Relaxed surfaces of TaCuAg2Te4 (P-42m)

Miller indices refer to the conventional cell with roughly a = 6.4 Å, c = 6.0 Å. A slab's termination, or an adsorbate's site, needn't be the most stable one. Unless it was free, the lattice is the bulk crystal's, which may come from another functional.

A (201) slab (8 Ag, 4 Cu, 4 Ta and 16 Te atoms), relaxed in r2SCAN with the first 15 atoms held:
32
Lattice="6.3991 0 0 0 13.6621 0 0 0 27.56" pbc="T T F"
Te 1.519 3.034 11.629
Te 4.88 9.79 11.772
Ag 0 0.837 12.367
Ta 0 7.668 12.367
Ag 3.2 7.668 12.367
Te 4.88 5.546 12.961
Te 1.519 12.301 13.104
Cu 0 10.334 13.78
Te 1.519 8.367 14.456
Te 4.88 1.46 14.599
Ag 0 6.169 15.193
Ta 0 13 15.193
Ag 3.2 13 15.193
Te 4.88 10.878 15.788
Te 1.519 3.972 15.931
Te 1.428 1.754 7.377
Cu 0.084 13.637 8.392
Te 4.927 4.401 8.849
Ag 3.169 2.335 9.483
Ta 6.371 2.341 9.563
Ag 0.103 9.061 9.775
Te 4.806 0.151 10.183
Te 1.564 6.882 10.254
Cu 6.337 4.971 10.929
Cu 6.303 2.09 16.652
Te 1.536 0.16 17.272
Te 4.907 6.88 17.43
Ag 0.17 11.575 17.764
Ta 6.382 4.74 18.016
Ag 3.202 4.745 18.059
Te 4.915 2.644 18.73
Te 1.395 5.367 20.063

A (201) slab (8 Ag, 4 Cu, 4 Ta and 16 Te atoms), relaxed in r2SCAN with the first 15 atoms held:
32
Lattice="6.3991 0 0 0 13.6621 0 0 0 27.56" pbc="T T F"
Te 1.519 3.034 11.629
Te 4.88 9.79 11.772
Ag 0 0.837 12.367
Ta 0 7.668 12.367
Ag 3.2 7.668 12.367
Te 4.88 5.546 12.961
Te 1.519 12.301 13.104
Cu 0 10.334 13.78
Te 1.519 8.367 14.456
Te 4.88 1.46 14.599
Ag 0 6.169 15.193
Ta 0 13 15.193
Ag 3.2 13 15.193
Te 4.88 10.878 15.788
Te 1.519 3.972 15.931
Te 1.427 1.716 7.39
Cu 0.1 13.598 8.428
Te 4.932 4.389 8.841
Ag 3.17 2.329 9.485
Ta 6.369 2.327 9.567
Ag 0.161 9.128 9.796
Te 4.801 0.141 10.195
Te 1.556 6.894 10.253
Cu 6.335 4.969 10.923
Cu 6.306 2.086 16.651
Te 1.538 0.156 17.275
Te 4.908 6.868 17.44
Ag 0.181 11.563 17.756
Ta 6.385 4.734 18.015
Ag 3.196 4.737 18.068
Te 4.921 2.642 18.733
Te 1.398 5.361 20.067
